Relaxed surfaces of CsSrAsSe4 (P212121)

Miller indices refer to the conventional cell with roughly a = 18.3 Å, b = 7.2 Å, c = 7.0 Å. A slab's termination, or an adsorbate's site, needn't be the most stable one. Unless it was free, the lattice is the bulk crystal's, which may come from another functional.

A (100) slab (4 As, 4 Cs, 16 Se and 4 Sr atoms), relaxed in r2SCAN+rVV10:
28
Lattice="6.958 0 0 0 7.1934 0 0 0 33.4283" pbc="T T F"
Cs 1.597 1.756 8.37
Se 2.078 5.308 9.034
Se 5.703 3.527 9.962
Se 5.916 0.047 10.116
As 0.194 5.295 10.372
Se 2.701 1.469 11.609
Sr 3.765 5.5 11.676
Sr 6.69 1.916 12.571
Se 0.788 5.067 12.616
As 3.288 1.699 13.846
Se 4.521 3.641 14.144
Se 4.74 7.131 14.267
Se 1.443 1.7 15.227
Cs 1.798 5.334 16.036
Cs 5.277 1.859 17.392
Se 4.922 5.493 18.201
Se 1.261 0.062 19.161
Se 1.042 3.552 19.284
As 6.767 5.495 19.583
Se 4.267 2.127 20.812
Sr 3.211 5.277 20.857
Sr 0.286 1.694 21.753
Se 6.18 5.725 21.819
As 3.673 1.899 23.056
Se 2.437 7.146 23.312
Se 2.224 3.667 23.466
Se 5.557 1.885 24.394
Cs 5.076 5.437 25.058

A (010) slab (8 As, 8 Cs, 32 Se and 8 Sr atoms), relaxed in r2SCAN+rVV10 with the first 24 atoms held:
56
Lattice="6.958 0 0 0 18.3279 0 0 0 30.8941" pbc="T T F"
Se 2.682 0.549 13.338
Sr 0.259 8.711 13.537
Cs 1.639 3.942 13.59
Se 1.456 15.234 13.552
As 3.283 16.643 13.552
Se 5.502 6.07 13.746
As 3.675 7.479 13.745
Cs 5.319 13.106 13.707
Sr 6.699 17.875 13.76
Se 4.276 9.713 13.959
Se 5.706 2.112 15.383
Se 1.043 11.163 15.402
Se 2.227 7.051 15.511
Se 4.522 16.329 15.492
Se 0.797 17.779 16.935
As 0.196 1.685 17.149
Se 2.023 3.094 17.148
Sr 3.22 9.617 17.134
Cs 1.84 14.386 17.187
Cs 5.118 5.222 17.304
As 6.762 10.849 17.342
Se 4.935 12.258 17.343
Sr 3.738 0.453 17.357
Se 6.161 8.615 17.556
Se 5.618 1.887 8.252
Se 1.571 10.884 8.421
Se 1.91 3.11 9.908
Se 5.293 12.34 9.938
As 0.144 1.607 9.969
Cs 5.29 5.109 10.027
Cs 1.757 14.335 9.95
As 0.059 10.809 10.126
Se 0.852 17.725 10.083
Sr 3.691 0.614 10.356
Se 6.214 8.633 10.461
Sr 3.486 9.966 10.698
Se 4.707 16.233 11.747
Se 2.444 7.203 11.779
Se 5.932 2.039 11.967
Se 1.179 11.377 12.117
Se 4.658 16.115 18.777
Se 2.453 7.124 18.927
Se 5.923 1.96 19.115
Se 1.228 11.259 19.147
Sr 0.007 17.526 20.196
Se 2.735 0.531 20.433
Sr 0.212 8.55 20.538
Se 4.331 9.767 20.811
As 3.538 16.683 20.768
Cs 1.811 4.055 20.867
As 3.623 7.557 20.925
Cs 5.236 13.157 20.944
Se 5.389 6.054 20.986
Se 1.814 15.152 20.956
Se 5.05 16.608 22.473
Se 2.139 7.277 22.643

A (210) slab (8 As, 8 Cs, 32 Se and 8 Sr atoms), relaxed in r2SCAN+rVV10 with the first 24 atoms held:
56
Lattice="6.958 0 0 0 23.3001 0 0 0 26.034" pbc="T T F"
As 6.762 11.925 10.638
Se 5.502 5.945 10.76
Sr 3.22 10.828 11.235
Sr 3.738 22.615 11.41
Se 2.227 7.807 11.542
Se 4.522 19.534 11.457
Se 0.797 21.566 11.697
Se 5.915 1.6 11.818
Se 1.252 13.351 11.763
Cs 1.639 4.175 11.952
Cs 5.319 15.897 12.043
Se 6.161 10.299 12.186
Se 2.682 1.351 13.848
Cs 1.84 19.053 13.991
Cs 5.118 7.475 14.082
Se 2.436 10.05 14.216
Se 4.276 13.384 14.337
Se 4.731 21.599 14.271
Se 5.706 3.843 14.492
Sr 0.259 12.335 14.624
Se 1.043 15.416 14.577
Sr 6.699 0.822 14.799
Se 2.023 5.705 15.274
As 3.283 23.025 15.397
Se 2.643 20.397 8.299
Cs 2.027 14.684 8.398
Cs 5.03 3.02 8.549
Se 2.318 5.697 8.512
Se 4.793 17.264 8.53
Se 4.3 8.947 8.68
Se 5.679 22.685 8.835
Se 1.093 11.017 8.912
Sr 0.213 8.098 9.337
Sr 6.735 19.735 9.303
Se 2.02 1.278 9.617
As 3.322 18.662 9.645
As 3.642 7.05 9.836
Se 4.931 13.004 9.778
As 0.198 0.148 10.457
Se 1.527 17.472 10.541
Se 5.006 17.478 15.493
As 3.677 11.502 15.577
As 0.163 4.6 16.198
Se 1.452 21.946 16.256
Se 5.499 10.372 16.417
As 6.801 16.288 16.389
Sr 3.692 3.552 16.697
Sr 3.256 15.215 16.731
Se 4.572 0.633 17.123
Se 2.2 12.265 17.199
Se 0.821 2.703 17.354
Se 5.797 5.953 17.522
Cs 1.551 8.63 17.485
Se 1.314 17.687 17.505
Cs 5.506 20.266 17.636
Se 6.122 14.553 17.735

A (310) slab (12 As, 12 Cs, 48 Se and 12 Sr atoms), relaxed in r2SCAN+rVV10 with the first 40 atoms held:
84
Lattice="6.958 0 0 0 28.313 0 0 0 31.1264" pbc="T T F"
Cs 1.639 26.708 12.521
Se 1.043 9.934 12.847
Se 5.915 24.158 12.904
Se 4.276 7.895 13.017
Sr 3.738 21.838 12.961
Se 1.456 16.641 13.202
Se 4.935 12.121 13.268
Sr 0.259 6.925 13.508
Se 0.797 20.867 13.453
Se 2.436 4.604 13.566
Se 4.522 18.829 13.623
Cs 5.118 2.054 13.949
As 6.762 11.209 14.341
As 3.675 6.285 14.582
Cs 5.319 15.382 14.925
Se 2.682 24.32 14.944
Sr 3.22 10.253 15.146
Se 5.706 26.891 15.076
Se 1.252 12.831 15.158
Se 2.023 0.558 15.47
Se 5.502 5.374 15.656
Se 4.731 21.414 15.968
Sr 6.699 23.992 15.981
Se 2.227 7.355 16.05
Se 6.161 9.925 16.183
Cs 1.84 18.863 16.202
As 0.196 27.96 16.544
As 3.283 23.036 16.785
Cs 1.639 3.878 17.177
Se 1.043 15.417 17.503
Se 5.915 1.328 17.561
Sr 3.738 27.32 17.618
Se 4.276 13.378 17.674
Se 4.935 17.604 17.925
Se 1.456 22.124 17.858
Se 0.797 26.35 18.109
Se 2.436 10.087 18.222
Sr 0.259 12.407 18.165
Se 4.522 24.311 18.28
Cs 5.118 7.537 18.606
Se 1.118 4.405 8.193
Se 4.216 2.37 8.413
Se 4.906 6.554 8.587
Se 2.033 27.606 8.935
Cs 4.89 24.899 9.323
Sr 0.062 1.822 9.518
As 6.78 5.711 9.585
As 3.487 0.784 9.926
Cs 5.396 9.617 10.269
Se 2.615 18.985 10.366
Se 5.669 21.392 10.422
Sr 3.235 4.769 10.476
Se 1.246 7.331 10.494
Se 2.02 23.368 10.81
Se 5.254 28.023 11.004
Se 4.739 15.977 11.264
Se 6.199 4.406 11.476
Sr 6.703 18.603 11.47
Se 2.309 1.912 11.609
Cs 1.971 13.542 11.693
As 0.188 22.466 11.859
As 3.276 17.593 12.068
As 6.755 16.652 19.059
As 3.667 11.779 19.267
Cs 5.45 20.703 19.433
Se 5.788 4.02 19.518
Se 2.72 1.526 19.65
Sr 3.224 15.642 19.657
Se 1.26 18.268 19.863
Se 1.775 6.222 20.122
Se 5.499 10.877 20.317
Se 4.725 26.914 20.632
Sr 6.714 1.163 20.65
Se 2.19 12.853 20.704
Se 6.094 15.261 20.76
Cs 1.917 24.628 20.857
As 0.008 5.148 21.2
As 3.301 0.222 21.541
Sr 3.541 4.11 21.609
Cs 1.411 9.346 21.804
Se 5.512 6.639 22.191
Se 1.427 27.691 22.54
Se 0.737 3.562 22.713
Se 4.597 1.527 22.934
